Relaxed structures from a DFT study of S substituting for Si at the coherent interface of C54 TiSi2(001) with O-terminated α-quartz SiO2(0001)

They can include metastable forms and reference structures, such as a clean host or a free molecule. Learned potentials proposed many of the starting structures, and made any amorphous part.

A periodic cell (O36SSi52Ti19), relaxed in r2SCAN with the first 18 atoms held:
108
Lattice="7.1153 4.1324 0 -7.1577 4.1324 0 -1.769 0.4366 24.2586" pbc="T T T"
Si -3.811 5.605 0.044
Si -1.422 1.471 0.061
Si 0.935 5.606 0.055
Si -5.928 4.084 0.247
Si -1.172 4.086 0.249
Si 3.59 4.079 0.243
Si -2.284 0.858 21.632
Si -4.676 4.954 21.62
Si 0.068 4.98 21.626
O -5.15 3.595 22.317
O -0.385 3.609 22.315
O -2.787 7.751 22.315
O -2.396 1.996 22.814
O -4.781 6.104 22.794
O -0.05 6.122 22.802
Ti -5.499 3.092 24.097
Ti -0.74 3.095 24.093
Ti -3.137 7.232 24.092
Ti -0.173 0.672 2.197
Si 2.197 2.062 2.24
Ti -2.573 4.803 2.199
Ti 2.186 4.802 2.194
Si -0.207 6.202 2.243
Si -2.564 2.069 2.253
Si -4.947 3.379 2.277
Si -0.186 3.376 2.276
Si 4.567 3.375 2.277
Si -0.131 2.055 4.387
Si -2.581 3.408 4.376
Si 2.178 3.404 4.358
Ti -4.939 4.802 4.391
Ti -0.182 4.804 4.382
Ti 4.588 4.792 4.393
Si -2.52 6.181 4.393
Si 2.228 6.174 4.377
Si -0.237 7.541 4.37
Si 0.981 1.333 6.516
Ti -1.363 2.715 6.531
Ti 3.392 2.72 6.513
Si -3.706 4.143 6.511
Si 1.043 4.105 6.478
Si 5.817 4.115 6.547
Si -1.403 5.472 6.529
Si 3.36 5.46 6.5
Ti 1.007 6.869 6.5
Si 1.022 5.439 8.542
Ti -3.682 2.705 8.61
Ti 1.039 2.749 8.646
Si -6.05 4.128 8.644
Si 3.42 4.132 8.638
Si -1.342 1.32 8.697
Si -1.326 4.102 8.653
Si -3.751 5.488 8.654
Ti -1.334 6.833 8.745
Si -4.815 3.411 10.636
Si -0.191 3.361 10.749
Si 2.164 1.949 10.792
Si 4.479 3.558 10.759
Ti 2.092 4.788 10.775
Ti -2.522 4.894 10.779
Si -2.592 1.915 10.867
Ti -7.234 4.666 10.896
S -0.237 6.121 10.928
Si 3.177 3.03 12.582
Si -1.563 3.083 12.551
Ti -4.975 4.407 12.762
O -6.959 4.633 12.938
O 2.369 4.47 13.013
O -2.527 4.432 13.109
O -5.013 2.847 13.848
O -3.072 6.841 13.941
O -0.814 2.662 13.958
Si -0.054 1.276 14.342
Si 2.428 5.503 14.322
Si -2.42 5.449 14.435
O 3.914 5.465 14.939
O -5.685 5.578 14.921
O -0.923 5.596 14.951
O -0.854 0.513 15.511
O 1.474 4.873 15.473
O -3.316 4.796 15.603
Si 0.025 5.031 16.146
Si 4.802 4.928 16.165
Si -4.802 5.025 16.196
O -0.489 3.617 16.72
O -5.342 3.635 16.767
O 4.247 3.558 16.79
O -2.267 1.874 17.363
O 0.003 6.034 17.407
O -4.819 6.083 17.403
Si -1.369 3.068 17.97
Si 3.325 3.069 18.027
Si 0.917 7.208 18.023
O -7.156 4.206 18.644
O -2.338 4.198 18.587
O 2.406 4.243 18.62
O -5.197 2.573 19.181
O -0.398 2.567 19.157
O -2.88 6.649 19.199
Si -7.053 5.318 19.821
Si -2.301 5.272 19.804
Si 2.46 5.328 19.823
O -5.539 5.458 20.342
O -0.798 5.467 20.342
O -3.147 1.359 20.353
O -3.17 4.794 21.071
O -7.927 4.886 21.098
O 1.582 4.864 21.086

A periodic cell (O36SSi52Ti19), relaxed in r2SCAN with the first 18 atoms held:
108
Lattice="7.1153 4.1324 0 -7.1577 4.1324 0 -1.769 0.4366 24.2586" pbc="T T T"
Si -3.811 5.605 0.044
Si -1.422 1.471 0.061
Si 0.935 5.606 0.055
Si -5.928 4.084 0.247
Si -1.172 4.086 0.249
Si 3.59 4.079 0.243
Si -2.284 0.858 21.632
Si -4.676 4.954 21.62
Si 0.068 4.98 21.626
O -5.15 3.595 22.317
O -0.385 3.609 22.315
O -2.787 7.751 22.315
O -2.396 1.996 22.814
O -4.781 6.104 22.794
O -0.05 6.122 22.802
Ti -5.499 3.092 24.097
Ti -0.74 3.095 24.093
Ti -3.137 7.232 24.092
Ti -0.179 0.674 2.2
Si 2.188 2.065 2.247
Ti -2.58 4.806 2.2
Ti 2.179 4.804 2.194
Si -2.571 2.071 2.253
Si -4.955 3.378 2.278
Si -0.195 3.381 2.28
Si 4.56 3.379 2.281
Si -0.212 6.203 2.251
Si -0.163 2.058 4.388
Si -2.613 3.411 4.382
Si 2.152 3.409 4.364
Ti -4.957 4.799 4.39
Ti -0.204 4.804 4.395
Ti 4.549 4.808 4.398
Si -2.553 6.182 4.396
Si 2.214 6.184 4.386
Si -0.258 7.55 4.367
Si 0.971 1.345 6.495
Ti -1.389 2.731 6.538
Ti 3.362 2.737 6.524
Si -3.735 4.129 6.537
Si 1.029 4.122 6.504
Si 5.77 4.137 6.517
Si -1.437 5.459 6.52
Si 3.317 5.49 6.541
Ti 0.969 6.86 6.5
Ti 0.95 2.724 8.643
Si -6.181 4.155 8.562
Si -3.84 5.497 8.645
Si 0.917 5.451 8.614
Ti -1.43 6.871 8.63
Si -1.386 1.318 8.694
Ti -3.749 2.741 8.745
Si -1.382 4.125 8.691
Si 3.372 4.137 8.665
Si -0.214 6.063 10.692
Si 2.123 2.073 10.784
Si 4.516 3.369 10.779
Si -0.169 3.584 10.803
Ti -2.706 4.747 10.764
Ti 2.18 4.825 10.834
Si -2.45 1.72 10.919
S -4.866 3.19 10.868
Ti -7.196 4.642 10.877
Si -1.52 3.037 12.566
Si 3.177 2.942 12.68
Ti -4.94 4.506 12.753
O -6.937 4.627 12.917
O 2.477 4.468 13.034
O -2.493 4.393 13.092
O -4.95 2.879 13.826
O -0.762 2.641 13.976
O -2.914 6.869 13.957
Si -0.019 1.244 14.341
Si 2.501 5.544 14.316
Si -2.35 5.428 14.417
O -5.632 5.521 14.887
O -0.843 5.529 14.909
O 3.984 5.506 14.944
O -0.804 0.492 15.523
O 1.556 4.897 15.474
O -3.255 4.798 15.594
Si 0.097 5.024 16.134
Si 4.85 4.937 16.169
Si -4.744 5.011 16.182
O -0.41 3.619 16.738
O -5.278 3.632 16.78
O 4.275 3.579 16.797
O -2.21 1.885 17.363
O -4.793 6.096 17.365
O 0.031 6.055 17.373
Si -1.323 3.084 17.971
Si 3.338 3.079 18.015
Si 0.941 7.218 18.014
O -7.135 4.22 18.626
O -2.308 4.212 18.571
O 2.41 4.246 18.613
O -5.199 2.572 19.19
O -0.38 2.581 19.179
O -2.883 6.65 19.197
Si -7.048 5.318 19.819
Si -2.297 5.275 19.8
Si 2.46 5.325 19.822
O -5.536 5.457 20.343
O -0.798 5.475 20.346
O -3.148 1.358 20.355
O -3.171 4.79 21.062
O -7.93 4.877 21.088
O 1.581 4.857 21.084

A periodic cell (O36SSi52Ti19), relaxed in r2SCAN with the first 18 atoms held:
108
Lattice="7.1153 4.1324 0 -7.1577 4.1324 0 -1.769 0.4366 24.2586" pbc="T T T"
Si -3.811 5.605 0.044
Si -1.422 1.471 0.061
Si 0.935 5.606 0.055
Si -5.928 4.084 0.247
Si -1.172 4.086 0.249
Si 3.59 4.079 0.243
Si -2.284 0.858 21.632
Si -4.676 4.954 21.62
Si 0.068 4.98 21.626
O -5.15 3.595 22.317
O -0.385 3.609 22.315
O -2.787 7.751 22.315
O -2.396 1.996 22.814
O -4.781 6.104 22.794
O -0.05 6.122 22.802
Ti -5.499 3.092 24.097
Ti -0.74 3.095 24.093
Ti -3.137 7.232 24.092
Ti -0.162 0.692 2.197
Si -2.553 2.088 2.248
Si 2.208 2.076 2.246
Ti -2.557 4.82 2.197
Ti 2.199 4.821 2.19
Si -0.196 6.222 2.241
Si -4.929 3.405 2.279
Si -0.175 3.391 2.275
Si 4.582 3.389 2.271
Si -0.11 2.078 4.395
Si -2.553 3.425 4.377
Si 2.199 3.424 4.351
Ti -4.917 4.821 4.402
Ti -0.155 4.82 4.377
Ti 4.604 4.818 4.377
Si -2.494 6.196 4.377
Si 2.246 6.204 4.369
Si -0.218 7.566 4.363
Si 1.015 1.368 6.537
Ti 3.433 2.751 6.49
Si 1.076 4.137 6.488
Si -3.672 4.15 6.514
Si 5.834 4.178 6.507
Si -1.358 5.492 6.506
Si 3.389 5.505 6.491
Ti 1.031 6.905 6.493
Ti -1.331 2.758 6.554
Si 1.073 5.466 8.542
Ti -3.648 2.741 8.645
Si 3.453 4.187 8.553
Si -3.723 5.503 8.645
Ti -1.316 6.901 8.606
Si -1.311 1.367 8.745
Ti 1.055 2.77 8.672
Si -6.024 4.148 8.672
Si -1.289 4.176 8.704
Si 2.397 2.089 10.71
Si -4.889 3.374 10.723
Si 4.562 3.522 10.671
Si -0.008 6.158 10.654
Si -0.107 3.645 10.812
Si -2.55 1.874 10.865
Ti -2.48 4.966 10.875
Ti -7.185 4.749 10.976
Ti 2.247 4.8 10.99
S -1.298 6.911 12.332
Si -1.475 3.004 12.569
O 2.186 4.834 12.822
Ti -4.813 4.694 12.873
O -6.722 4.985 12.987
O -2.541 4.216 13.084
O -3.802 6.143 13.717
O -5.041 3.1 13.845
O -0.83 2.707 14.049
Si 2.275 5.673 14.211
Si -2.675 5.258 14.437
Si -0.054 1.345 14.471
O 3.731 5.489 14.895
O -1.233 5.649 15.003
O -1.044 0.428 15.347
O 1.237 5.066 15.305
O -5.858 5.634 15.311
O -3.406 4.577 15.714
Si 4.655 4.911 16.072
Si -0.159 5.085 16.091
Si -4.85 4.912 16.357
O 4.08 3.547 16.712
O -0.546 3.624 16.669
O -5.427 3.508 16.84
O -2.289 1.833 17.29
O -0.148 5.999 17.427
O -4.74 5.907 17.611
Si -1.402 3.032 17.915
Si 0.81 7.114 18.079
Si -3.821 7.151 18.052
O -2.357 4.142 18.601
O -7.213 4.147 18.7
O 2.398 4.163 18.677
O -0.409 2.524 19.088
O 1.823 6.612 19.226
O -2.766 6.667 19.17
Si -7.065 5.308 19.815
Si -2.284 5.253 19.781
Si 2.445 5.27 19.853
O -0.779 5.429 20.329
O -3.158 1.35 20.358
O -5.556 5.454 20.354
O -3.172 4.821 21.058
O 1.597 4.826 21.146
O -7.925 4.917 21.119

A periodic cell (O36SSi52Ti19), relaxed in r2SCAN with the first 18 atoms held:
108
Lattice="7.1153 4.1324 0 -7.1577 4.1324 0 -1.769 0.4366 24.2586" pbc="T T T"
Si -3.811 5.605 0.044
Si -1.422 1.471 0.061
Si 0.935 5.606 0.055
Si -5.928 4.084 0.247
Si -1.172 4.086 0.249
Si 3.59 4.079 0.243
Si -2.284 0.858 21.632
Si -4.676 4.954 21.62
Si 0.068 4.98 21.626
O -5.15 3.595 22.317
O -0.385 3.609 22.315
O -2.787 7.751 22.315
O -2.396 1.996 22.814
O -4.781 6.104 22.794
O -0.05 6.122 22.802
Ti -5.499 3.092 24.097
Ti -0.74 3.095 24.093
Ti -3.137 7.232 24.092
Ti -0.172 0.669 2.194
Si -2.562 2.065 2.25
Si 2.195 2.06 2.239
Ti -2.57 4.799 2.196
Ti 2.187 4.801 2.186
Si -0.203 6.196 2.243
Si -4.942 3.375 2.274
Si -0.185 3.371 2.275
Si 4.571 3.372 2.272
Si 2.186 3.404 4.345
Si -0.13 2.046 4.387
Si -2.569 3.397 4.372
Ti -4.927 4.797 4.384
Ti -0.17 4.798 4.383
Ti 4.59 4.789 4.384
Si -2.509 6.168 4.38
Si 2.246 6.173 4.372
Si -0.23 7.537 4.364
Si 1 1.317 6.509
Ti -1.359 2.702 6.546
Ti 3.411 2.715 6.48
Si -3.696 4.129 6.495
Si 1.056 4.083 6.473
Si 5.82 4.113 6.524
Si 3.366 5.428 6.519
Si -1.38 5.466 6.532
Ti 1.018 6.857 6.484
Si 1.088 5.428 8.543
Ti -3.658 2.73 8.604
Ti 1.047 2.703 8.633
Si -6.083 4.105 8.645
Si 3.486 4.089 8.631
Si -3.728 5.482 8.62
Si -1.357 1.295 8.732
Si -1.287 4.122 8.672
Ti -1.326 6.848 8.686
Si 2.349 2.059 10.732
Si -4.916 3.32 10.656
Ti -2.59 4.747 10.747
Si 0.19 5.964 10.69
Si -2.629 1.936 10.84
Si -0.11 3.481 10.784
Ti 2.283 4.696 10.805
Ti -0.032 0.714 10.896
S -1.6 7 11.201
Si -1.593 3.121 12.515
Ti -4.993 4.464 12.752
Si 2.787 2.887 12.854
O 2.309 4.494 13.038
O -6.924 4.754 12.961
O -2.605 4.454 13.085
O -5.101 2.887 13.828
O -3 6.946 13.808
O -0.928 2.693 13.956
Si 2.345 5.56 14.336
Si -0.13 1.334 14.375
Si -2.493 5.515 14.383
O 3.809 5.542 14.992
O -1.011 5.608 14.952
O -5.882 5.725 15.147
O -0.983 0.479 15.439
O -3.455 4.905 15.519
O 1.383 4.89 15.453
Si -0.058 5.043 16.141
Si 4.72 4.93 16.162
Si -4.888 5.064 16.249
O -0.561 3.626 16.713
O -5.364 3.623 16.76
O 4.151 3.554 16.766
O -2.282 1.841 17.388
O -0.045 6.042 17.407
O -4.812 6.024 17.531
Si -1.401 3.056 17.98
Si 0.894 7.2 18.02
Si 3.316 3.062 18.064
O -7.162 4.21 18.643
O -2.365 4.19 18.6
O 2.393 4.232 18.654
O -5.217 2.563 19.176
O -0.405 2.57 19.153
O -2.833 6.674 19.204
Si -7.055 5.322 19.818
Si -2.297 5.277 19.806
Si 2.455 5.334 19.837
O -5.544 5.461 20.347
O -0.789 5.453 20.335
O -3.149 1.372 20.358
O -3.168 4.81 21.075
O -7.929 4.886 21.095
O 1.589 4.874 21.109

A periodic cell (O36SSi52Ti19), relaxed in r2SCAN with the first 18 atoms held:
108
Lattice="7.1153 4.1324 0 -7.1577 4.1324 0 -1.769 0.4366 24.2586" pbc="T T T"
Si -3.811 5.605 0.044
Si -1.422 1.471 0.061
Si 0.935 5.606 0.055
Si -5.928 4.084 0.247
Si -1.172 4.086 0.249
Si 3.59 4.079 0.243
Si -2.284 0.858 21.632
Si -4.676 4.954 21.62
Si 0.068 4.98 21.626
O -5.15 3.595 22.317
O -0.385 3.609 22.315
O -2.787 7.751 22.315
O -2.396 1.996 22.814
O -4.781 6.104 22.794
O -0.05 6.122 22.802
Ti -5.499 3.092 24.097
Ti -0.74 3.095 24.093
Ti -3.137 7.232 24.092
Ti -0.173 0.672 2.193
Si -2.568 2.072 2.242
Si 2.196 2.065 2.246
Ti -2.577 4.806 2.195
Ti 2.185 4.803 2.191
Si -0.209 6.199 2.244
Si -4.949 3.377 2.276
Si -0.188 3.38 2.276
Si 4.569 3.377 2.274
Si -0.232 7.538 4.35
Si -0.138 2.048 4.375
Si -2.598 3.413 4.365
Si 2.168 3.409 4.367
Ti -4.941 4.796 4.39
Ti -0.19 4.799 4.389
Ti 4.567 4.806 4.379
Si -2.542 6.184 4.388
Si 2.229 6.179 4.383
Si 1.002 1.356 6.504
Ti -1.365 2.727 6.494
Ti 3.391 2.749 6.526
Si -3.724 4.119 6.535
Si 1.055 4.127 6.51
Si 5.795 4.122 6.477
Si -1.424 5.452 6.506
Si 3.335 5.469 6.529
Ti 0.984 6.857 6.495
Si -1.349 1.257 8.555
Si -6.171 4.14 8.604
Si -3.808 5.484 8.63
Si 0.973 5.466 8.632
Ti -1.397 6.851 8.605
Ti -3.672 2.704 8.698
Ti 0.969 2.737 8.666
Si -1.335 4.125 8.664
Si 3.476 4.154 8.714
Si -5.135 3.388 10.618
Ti -2.707 4.664 10.725
Si -0.157 6.121 10.719
Si 2.161 2.002 10.756
Si -0.095 3.681 10.828
Ti 2.259 4.827 10.843
Si -2.568 7.308 10.805
Ti -0.179 0.642 10.896
S -2.563 1.94 11.31
Si -1.411 3.183 12.618
Si 3.168 2.954 12.671
Ti -5.035 4.49 12.742
O -7.008 4.725 12.94
O 2.421 4.444 13.043
O -2.494 4.42 13.107
O -5.009 2.858 13.781
O -2.96 6.878 13.971
O -0.794 2.703 14.054
Si 2.451 5.534 14.31
Si -0.06 1.292 14.392
Si -2.394 5.445 14.439
O -0.893 5.554 14.95
O 3.928 5.524 14.954
O -5.688 5.556 14.955
O -0.862 0.505 15.537
O 1.506 4.902 15.475
O -3.305 4.796 15.598
Si 4.792 4.947 16.178
Si -4.782 5.012 16.213
Si 0.058 5.025 16.155
O -0.441 3.613 16.749
O -5.313 3.619 16.781
O 4.221 3.582 16.795
O -2.255 1.889 17.377
O 0.008 6.042 17.405
O -4.804 6.07 17.42
Si -1.353 3.079 17.983
Si 3.321 3.076 18.037
Si 0.923 7.21 18.03
O -7.147 4.217 18.637
O -2.325 4.217 18.58
O 2.391 4.241 18.631
O -5.203 2.574 19.198
O -0.401 2.575 19.183
O -2.872 6.664 19.204
Si -7.052 5.319 19.826
Si -2.297 5.283 19.805
Si 2.458 5.328 19.832
O -5.538 5.46 20.344
O -0.794 5.473 20.343
O -3.147 1.359 20.353
O -3.17 4.797 21.067
O -7.928 4.876 21.098
O 1.585 4.862 21.098

A periodic cell (O36SSi52Ti19), relaxed in r2SCAN with the first 18 atoms held:
108
Lattice="7.1153 4.1324 0 -7.1577 4.1324 0 -1.769 0.4366 24.2586" pbc="T T T"
Si -3.811 5.605 0.044
Si -1.422 1.471 0.061
Si 0.935 5.606 0.055
Si -5.928 4.084 0.247
Si -1.172 4.086 0.249
Si 3.59 4.079 0.243
Si -2.284 0.858 21.632
Si -4.676 4.954 21.62
Si 0.068 4.98 21.626
O -5.15 3.595 22.317
O -0.385 3.609 22.315
O -2.787 7.751 22.315
O -2.396 1.996 22.814
O -4.781 6.104 22.794
O -0.05 6.122 22.802
Ti -5.499 3.092 24.097
Ti -0.74 3.095 24.093
Ti -3.137 7.232 24.092
Ti -0.182 0.664 2.201
Si 2.185 2.058 2.241
Ti -2.583 4.796 2.2
Ti 2.174 4.796 2.192
Si -2.574 2.057 2.252
Si -4.957 3.371 2.277
Si -0.202 3.369 2.282
Si 4.556 3.37 2.28
Si -0.215 6.192 2.255
Si -0.152 2.047 4.401
Si -2.6 3.395 4.369
Si 2.138 3.398 4.361
Ti -4.97 4.798 4.384
Ti -0.205 4.789 4.401
Ti 4.552 4.79 4.397
Si -2.556 6.168 4.391
Si 2.203 6.172 4.38
Si -0.264 7.538 4.376
Si 0.949 1.316 6.531
Ti -1.4 2.704 6.539
Ti 3.357 2.73 6.505
Si -3.752 4.101 6.478
Si 1.021 4.09 6.525
Si 5.781 4.125 6.54
Si -1.431 5.461 6.526
Si 3.307 5.455 6.51
Ti 0.968 6.849 6.506
Si -3.785 5.421 8.532
Ti -3.712 2.713 8.633
Si 0.958 5.452 8.615
Si -1.396 1.323 8.736
Ti 0.977 2.699 8.732
Si -6.116 4.063 8.651
Si -1.406 4.117 8.664
Si 3.421 4.132 8.656
Ti -1.425 6.846 8.673
Si -4.99 3.215 10.711
Ti -2.758 4.838 10.743
Si -0.053 6.14 10.729
Si 4.574 3.515 10.799
Si -0.319 3.712 10.802
Ti 2.129 4.659 10.811
Ti -0.059 0.638 10.888
Si -2.683 1.869 10.917
S 2.014 2.077 10.86
Si -1.592 3.086 12.569
Ti -4.939 4.577 12.748
Si 3.322 2.9 12.758
O -6.933 4.71 12.927
O 2.476 4.383 13.015
O -2.52 4.452 13.111
O -4.945 2.863 13.709
O -0.821 2.679 13.974
O -2.737 6.972 14.018
Si 2.496 5.533 14.252
Si -0.045 1.304 14.356
Si -2.331 5.469 14.449
O -0.825 5.486 14.937
O 3.969 5.529 14.907
O -5.676 5.594 14.936
O 1.573 4.912 15.443
O -0.826 0.525 15.524
O -3.286 4.862 15.594
Si 0.132 5.006 16.146
Si 4.821 4.963 16.148
Si -4.77 5.057 16.199
O -0.363 3.601 16.758
O 4.245 3.614 16.796
O -5.287 3.658 16.768
O -2.238 1.924 17.334
O 0.066 6.043 17.38
O -4.799 6.11 17.409
Si -1.323 3.089 17.967
Si 3.337 3.103 18.03
Si 0.953 7.228 18.011
O -7.137 4.218 18.625
O -2.293 4.237 18.554
O 2.403 4.263 18.627
O -5.182 2.597 19.191
O -0.409 2.569 19.189
O -2.868 6.674 19.199
Si -7.054 5.312 19.822
Si -2.293 5.288 19.793
Si 2.462 5.347 19.83
O -5.544 5.461 20.349
O -0.796 5.477 20.348
O -3.144 1.369 20.358
O -3.175 4.795 21.048
O -7.93 4.864 21.093
O 1.584 4.875 21.091

A periodic cell (O36SSi52Ti19), relaxed in r2SCAN with the first 18 atoms held:
108
Lattice="7.1153 4.1324 0 -7.1577 4.1324 0 -1.769 0.4366 24.2586" pbc="T T T"
Si -3.811 5.605 0.044
Si -1.422 1.471 0.061
Si 0.935 5.606 0.055
Si -5.928 4.084 0.247
Si -1.172 4.086 0.249
Si 3.59 4.079 0.243
Si -2.284 0.858 21.632
Si -4.676 4.954 21.62
Si 0.068 4.98 21.626
O -5.15 3.595 22.317
O -0.385 3.609 22.315
O -2.787 7.751 22.315
O -2.396 1.996 22.814
O -4.781 6.104 22.794
O -0.05 6.122 22.802
Ti -5.499 3.092 24.097
Ti -0.74 3.095 24.093
Ti -3.137 7.232 24.092
Ti -0.175 0.666 2.198
Si -2.566 2.062 2.249
Si 2.196 2.063 2.244
Ti -2.575 4.798 2.196
Ti 2.184 4.796 2.188
Si -0.207 6.192 2.248
Si -4.945 3.374 2.272
Si -0.189 3.372 2.279
Si 4.565 3.368 2.273
Si -0.13 2.047 4.393
Si -2.575 3.398 4.368
Si 2.164 3.399 4.36
Ti -4.939 4.792 4.385
Ti -0.178 4.793 4.393
Ti 4.586 4.785 4.386
Si -2.521 6.171 4.389
Si 2.227 6.17 4.37
Si -0.234 7.533 4.369
Si 0.992 1.303 6.516
Ti -1.361 2.706 6.538
Ti 3.387 2.714 6.501
Si -3.714 4.122 6.493
Si 1.048 4.131 6.532
Si 5.806 4.099 6.539
Si -1.402 5.458 6.53
Si 3.351 5.46 6.475
Ti 1.001 6.841 6.502
Ti -3.655 2.702 8.598
Ti 1.036 2.694 8.633
Si 3.38 4.129 8.613
Si -3.723 5.467 8.6
Si -1.361 1.282 8.688
Si -6.101 4.078 8.656
Si -1.296 4.11 8.683
Si 0.997 5.464 8.669
Ti -1.351 6.82 8.694
Si -4.939 3.256 10.62
Si 4.383 3.565 10.726
Ti -2.622 4.748 10.737
Si -4.947 6.006 10.706
Si -2.584 1.948 10.836
Si -0.108 3.434 10.766
Ti -0.103 0.619 10.88
Ti 2.183 4.73 10.88
S -0.987 6.554 11.204
Si -1.538 3.094 12.521
Si 2.953 2.915 12.718
Ti -4.986 4.396 12.728
O -6.927 4.698 12.949
O -2.563 4.408 13.087
O 2.285 4.446 13.065
O -5.049 2.854 13.85
O -2.982 6.885 13.838
O -0.839 2.687 13.955
Si -0.064 1.312 14.357
Si -2.43 5.46 14.387
Si 2.39 5.522 14.351
O 3.884 5.479 14.941
O -0.939 5.578 14.929
O -5.746 5.66 15.02
O -0.889 0.512 15.485
O 1.456 4.893 15.513
O -3.359 4.856 15.556
Si 4.779 4.931 16.158
Si -4.82 5.046 16.219
Si -0.009 5.041 16.151
O -0.515 3.627 16.727
O -5.338 3.633 16.762
O 4.218 3.56 16.777
O -2.278 1.871 17.363
O -0.035 6.06 17.399
O -4.798 6.056 17.465
Si -1.387 3.068 17.977
Si 3.333 3.073 18.043
Si 0.908 7.213 18.016
O -7.152 4.222 18.635
O -2.355 4.201 18.59
O 2.407 4.242 18.631
O -5.212 2.568 19.175
O -0.411 2.573 19.162
O -2.849 6.67 19.205
Si -7.054 5.325 19.82
Si -2.298 5.279 19.805
Si 2.458 5.333 19.827
O -5.542 5.463 20.346
O -0.793 5.46 20.338
O -3.149 1.369 20.356
O -3.17 4.803 21.071
O -7.93 4.882 21.093
O 1.584 4.868 21.093

A slab (O36SSi52Ti19), relaxed in r2SCAN with the first 18 atoms held:
108
Lattice="7.1153 4.1324 0 -7.1577 4.1324 0 0 0 37.04" pbc="T T F"
Si -4.676 4.954 15.169
Si 0.068 4.98 15.175
Si 4.831 4.99 15.181
O -5.15 3.595 15.866
O -0.385 3.609 15.864
O 4.371 3.619 15.863
O 2.377 1.972 16.343
O -2.396 1.996 16.363
O -0.05 6.122 16.351
Ti -0.74 3.095 17.642
Ti 4.021 3.1 17.641
Ti 1.616 7.224 17.646
Si -3.191 1.908 17.869
Si 1.578 1.91 17.852
Si -0.834 6.043 17.862
Si -0.539 0.388 18.054
Si -2.941 4.523 18.057
Si 1.821 4.516 18.051
O -0.459 1.627 6.485
O -2.864 5.768 6.491
O 1.909 5.769 6.486
O -0.681 2.888 7.469
O 4.079 2.896 7.476
O 1.687 7.029 7.472
Si -0.055 1.504 8.045
Si -2.456 5.641 8.05
Si 2.308 5.642 8.047
O 1.453 1.465 8.557
O -0.947 5.594 8.556
O 3.814 5.597 8.563
O -0.905 0.633 9.106
O -3.308 4.774 9.112
O 1.453 4.772 9.104
Si -4.786 4.985 9.725
Si -0.023 4.981 9.72
Si 4.736 4.978 9.726
O -5.322 3.573 10.292
O -0.554 3.565 10.284
O 4.199 3.567 10.294
O -2.348 1.848 10.997
O 2.395 1.858 10.995
O 0.001 5.983 10.993
Si -1.418 3.039 11.551
Si 3.329 3.042 11.557
Si 0.927 7.174 11.555
O 0.027 0.054 12.186
O -2.357 4.189 12.173
O 2.397 4.194 12.188
O -0.422 2.546 12.726
O 4.317 2.539 12.733
O 1.922 6.68 12.729
Si 0.103 1.162 13.361
Si -2.299 5.29 13.355
Si 2.457 5.301 13.364
O 1.61 1.321 13.903
O -0.797 5.472 13.904
O 3.959 5.484 13.915
O -3.164 4.827 14.639
O 1.584 4.858 14.648
O -0.771 0.734 14.65
Ti -4.347 5.244 20.005
Ti 0.413 5.242 20.003
Ti 5.172 5.242 20.006
Si -4.34 2.508 20.06
Si 0.423 2.504 20.054
Si -1.965 3.818 20.09
Si 2.795 3.817 20.086
Si -1.976 6.639 20.063
Si 0.393 7.949 20.086
Ti 0.431 1.11 22.2
Si -1.912 2.484 22.197
Si 2.839 2.491 22.2
Si 0.388 3.846 22.174
Si -4.378 3.85 22.175
Si 5.14 3.851 22.18
Ti -1.97 5.241 22.213
Ti 2.791 5.237 22.202
Si 0.443 6.62 22.197
Si -0.809 1.756 24.339
Ti -3.156 3.168 24.308
Ti 1.604 3.169 24.33
Si -0.746 4.547 24.32
Si -5.5 4.581 24.317
Si 4.022 4.566 24.34
Si -3.194 5.931 24.338
Si 1.564 5.898 24.323
Ti -0.787 7.306 24.325
Si -3.167 4.555 26.435
Si -0.773 5.894 26.437
Ti 1.593 7.303 26.431
Si -0.708 0.41 26.492
Si 1.607 1.786 26.474
Ti -0.795 3.169 26.471
Ti 4.002 3.176 26.526
Si 1.627 4.562 26.477
Si 3.927 5.922 26.457
Si 0.38 2.399 28.531
Si -2.152 3.9 28.527
Si -1.808 6.472 28.533
Si -4.306 2.504 28.584
Si 2.805 4.052 28.604
Ti 0.4 5.163 28.639
Ti -4.36 5.282 28.618
Si 0.481 7.872 28.64
Ti -1.921 1.145 28.671
Si 1.619 3.176 30.38
Ti 0.265 1.06 30.609
S 5.181 5.224 31.026
